Relaxed surfaces of RbTe3La4As2 (R-3m)

Miller indices refer to the conventional cell with roughly a = 4.5 Å, c = 58.9 Å. A slab's termination, or an adsorbate's site, needn't be the most stable one. Unless it was free, the lattice is the bulk crystal's, which may come from another functional.

A (1 0 -1 10) slab (8 As, 16 La, 4 Rb and 12 Te atoms), relaxed in r2SCAN with the first 20 atoms held:
40
Lattice="4.5205 0 0 0 23.5899 0 0 0 26.3171" pbc="T T F"
Te 2.26 13.432 11.211
La 0 15.709 11.266
As 2.26 17.905 11.374
La 0 1.199 11.502
Rb 0 10.596 11.528
Te 2.26 22.391 11.528
La 0 19.994 11.553
As 2.26 3.287 11.682
La 0 5.483 11.79
Te 2.26 7.76 11.845
Te 0 15.598 14.473
La 2.26 17.875 14.527
As 0 20.071 14.635
Te 0 0.967 14.789
La 2.26 3.364 14.764
Rb 2.26 12.762 14.789
La 2.26 22.159 14.815
As 0 5.453 14.943
La 2.26 7.649 15.051
Te 0 9.926 15.106
Te 0 11.374 7.728
Rb 2.26 8.422 8.064
La 2.26 13.54 8.098
Te 0 20.256 8.131
As 0 15.81 8.194
As 0 1.094 8.439
La 2.26 17.827 8.4
La 2.26 22.673 8.428
Te 0 5.497 8.468
La 2.26 3.256 8.698
La 0 20.102 17.619
Te 2.26 17.861 17.849
La 0 0.685 17.889
La 0 5.531 17.917
As 2.26 22.264 17.878
As 2.26 7.549 18.123
Te 2.26 3.102 18.186
La 0 9.818 18.219
Rb 0 14.936 18.253
Te 2.26 11.984 18.589

A (10-17) slab (12 As, 24 La, 6 Rb and 18 Te atoms), relaxed in r2SCAN with the first 26 atoms held:
60
Lattice="9.0409 0 0 -2.2602 21.6711 0 0 0 26.5502" pbc="T T F"
Te 2.26 20.47 11.386
Te 6.781 20.47 11.386
Rb 2.26 1.65 11.5
Rb 6.781 1.65 11.5
Te 0 4.501 11.614
Te 4.52 4.501 11.614
La 2.26 6.744 12.01
La 6.781 6.744 12.01
As 0 8.899 12.448
As 4.52 8.899 12.448
La 2.26 10.937 12.94
La 6.781 10.937 12.94
Te 0 13.311 13.275
Te 4.52 13.311 13.275
La 2.26 15.685 13.611
La 6.781 15.685 13.611
As 0 17.722 14.103
As 4.52 17.722 14.103
La 2.26 19.877 14.54
La 6.781 19.877 14.54
Te 2.26 0.449 14.936
Te 6.781 0.449 14.936
Rb 0 3.3 15.05
Rb 4.52 3.3 15.05
Te 2.26 6.151 15.164
Te 6.781 6.151 15.164
Rb -0.004 0.51 7.725
Te 2.258 3.185 7.787
Te 6.782 3.193 7.771
La 0 5.193 8.544
La 4.52 5.166 8.545
As 2.262 7.413 9.019
As 6.778 7.41 9.025
La 0 9.348 9.506
La 4.519 9.346 9.504
Te 2.261 11.781 9.6
Te 6.782 11.776 9.599
La 0 14.106 10.268
La 4.522 14.106 10.268
As 2.261 16.116 10.569
As 6.781 16.123 10.568
La 0.015 18.164 11.161
La 4.506 18.164 11.161
La 0.014 8.457 15.39
La 4.506 8.457 15.39
As 2.26 10.506 15.981
As 6.78 10.499 15.982
La -0.002 12.516 16.282
La 4.521 12.516 16.282
Te 2.26 14.84 16.95
Te 6.78 14.845 16.952
La 0.001 17.276 17.046
La 4.52 17.273 17.044
As 2.259 19.208 17.532
As 6.783 19.211 17.525
La 4.521 21.429 18.006
La 0.001 21.456 18.006
Te -0.001 1.758 18.78
Te 4.523 1.765 18.763
Rb 6.784 4.441 18.826

A (10-14) slab (6 As, 12 La, 3 Rb and 9 Te atoms), relaxed in r2SCAN with the first 14 atoms held:
30
Lattice="4.5205 0 0 0 20.3332 0 0 0 29.8149" pbc="T T F"
La 0 2.917 12.516
As 0 12.356 12.709
As 2.26 4.962 13.322
La 2.26 14.402 13.516
La 0 6.883 14.163
Te 0 16.541 14.298
Te 2.26 9.162 14.907
Rb 2.26 19.328 14.907
Te 0 1.782 15.517
La 0 11.441 15.652
La 2.26 3.922 16.299
As 2.26 13.361 16.492
As 0 5.967 17.106
La 0 15.407 17.299
Te 0 0.337 7.582
La 2.26 2.064 8.759
As 0 4.135 9.73
La 2.26 5.933 10.522
Rb 0 18.641 10.456
Te 0 8.301 11.025
Te 2.26 0.744 11.689
La 2.26 10.45 12.08
La 2.26 7.873 17.735
Te 2.26 17.579 18.126
Te 0 10.022 18.79
La 2.26 12.391 19.293
Rb 0 20.016 19.359
As 0 14.188 20.085
La 2.26 16.26 21.056
Te 0 17.986 22.233
